Computed properties of SrCoSi6 (P4/mmm)

SrCoSi6 was modelled from SrCoAl6 (P4/mmm; itself a constructed crystal) by replacing Al by Si.

We optimised the atoms and lattice with plane-wave r2SCAN in our DFT code, keeping the symmetry. For comparison we relaxed it with the hybrid HSE06 (our DFT code) and PBEsol (our DFT code).

Computing times, on virtual CPUs of a shared AMD EPYC server
Method | k-points | One run
r2SCAN (our DFT code) | 10×10×5 | 67 s on 1 CPU
PBEsol (our DFT code) | 10×10×5 | 38 s on 1 CPU
r2SCAN+rVV10 (our DFT code) | 10×10×5 | 45 s on 1 CPU
HSE06 (our DFT code) | 8×8×4 | 93 s on 4 CPUs
PBEsol+DMFT (w2dynamics) | 8×8×6 | not given
One run is the wall time to compute the 8-atom cell from scratch, at fixed geometry with those k-points, plus any analysis of its bands, orbitals and charges, which differs between methods. DMFT's k-points and times are for primitive cells, which can have fewer atoms, and one run covers its bands and all the iterations of its loop.

The properties listed below are for a state with no moment on Co. The resistivity is only the part that phonons cause in a perfect, ordered crystal, by the Boltzmann equation with harmonic phonons and no thermal expansion. In tests, half of 74 compounds measured 1.1 to 2 times r2SCAN's value, or 1.2 to 2.1 times PBEsol's, in part from their defects. A quarter measured more, carbides often several times as much, and a few about a third less than was computed. The mean over directions is the inverse of the mean conductivity, and is near a polycrystal's value. HSE06 tends to make a metal's bands too wide and its moments too large, so a GGA is often nearer to measurement. The density of states is a broadened average over interpolated bands, and can be 20% or more from the value at the Fermi level itself.

Tetragonal, P4/mmm (No. 123), with a = 4.240 Å, c = 7.250 Å
Si 2h (1/2, 1/2, 0.169), 4i (0, 1/2, 0.335)
Co 1b (0, 0, 1/2)
Sr 1a (0, 0, 0)

At 0 K, r2SCAN finds no imaginary vibration in a supercell of 144 atoms.

Property | r2SCAN | HSE06 | PBEsol
Formation energy (eV/atom) | −0.125 | −0.067 | −0.268
Volume per atom (Å³) | 16.29 | 16.15 | 16.06
Resistivity from phonons at 300 K (mean over directions), in μΩ cm | 28.6 | n/a | 27.7
Bulk modulus (GPa) | n/a | n/a | 103
Density of states at E_F (states/eV per atom) | 0.25 | 0.20 | 0.28

It has no band gap in r2SCAN, and the states at the Fermi level are mainly Si p, Si s and Co d. It has none in HSE06 either. VdW-DF2 in the program VASP disagrees on the volume per atom, giving 18.00 Å³. Dynamical mean-field theory (PBEsol+DMFT in w2dynamics; U = 7.3 eV and J = 0.88 eV on Co d) describes the paramagnet at 600 K. Such results depend on U and J. The paramagnet is a Fermi liquid. It has a mass enhancement of 1.1 and no large unscreened d moment.